Lu2SbO2 (I4/mmm)

This crystal was derived from La2SbO2 (I4/mmm; itself a constructed crystal) by replacing La by Lu.

The geometry is from r2SCAN (our DFT code, 500 eV cutoff) under symmetry constraints. Values from the hybrid HSE06 (our DFT code) follow a separate relaxation.

Computing times, on virtual CPUs of a shared AMD EPYC server
Method | k-points | One run
r2SCAN (our DFT code) | 9×9×9 | 36 s on 1 CPU
r2SCAN (our DFT code, second run) | 9×9×9 | 59 s on 1 CPU
OFR2 (VASP) | 9×9×9 | not given
HSE06 (our DFT code) | 7×7×7 | 32 s on 4 CPUs
One run is the wall time to compute the 5-atom cell from scratch, at fixed geometry with those k-points, plus any analysis of its bands, orbitals and charges, which differs between methods.

The plasma energy is the unscreened one, from the bands' slopes on the Fermi surface, which was sampled on a fine grid of its own, and not on the k-mesh. It is not the plasmon's energy, which is shifted by transitions between bands. Among metals that have been measured, Drude fits to optical data mostly come within 10% of such values for simple and noble metals. They are up to about 40% lower for transition metals and their compounds, and lower still for strongly correlated ones. The mean over directions is a root mean square, and can be far from the value in any one direction: here the values in the basal plane and along c differ more than tenfold. In so anisotropic a metal, the value for the direction that conducts least is rough, and can be off twofold or more. The product ρλ of resistivity and mean free path follows from the Fermi surface alone, which was sampled on a fine grid of its own, and not on the k-mesh. It assumes one mean free path λ for all electrons, and gives neither ρ nor λ by itself. The smaller it is, the less resistivity a thin film's or wire's surfaces add. As a guide to real films it is rough: among metals that have been measured, fits to resistivity against thickness match it for some, and are larger for most, at times tenfold. The mean over directions is a harmonic one, and can be far from the value in any one direction: here the values in the basal plane and along c differ more than tenfold. HSE06 tends to make a metal's bands too wide and its moments too large, so a GGA is often nearer to measurement.

The crystal is tetragonal (I4/mmm). Its primitive cell in extended XYZ format, in Å:
5
Lattice="0 -3.761 0 -3.761 0 0 1.8805 -1.8805 -6.5097" pbc="T T T"
O -1.88 -3.761 -3.255
O 0 -1.88 -3.255
Sb 0 0 0
Lu -1.88 -1.88 -2.165
Lu 0 -3.761 -4.345

Formation energy (eV/atom): r2SCAN gives −2.909, HSE06 gives −2.782
Volume per atom (Å³): r2SCAN gives 18.42, HSE06 gives 18.64
Drude plasma energy (mean over directions), in eV: r2SCAN gives 4.99
Resistivity times mean free path, ρλ (mean over directions), in 10⁻¹⁶ Ω m²: r2SCAN gives 24.1

It has no band gap in r2SCAN, and the states at the Fermi level are mainly Sb p. It has none in HSE06 either.

At 0 K, PBEsol in our DFT code finds an imaginary vibration in a supercell of 320 atoms, which may only come from too few k-points, though PBEsol in the program VASP finds no imaginary vibration at the zone centre.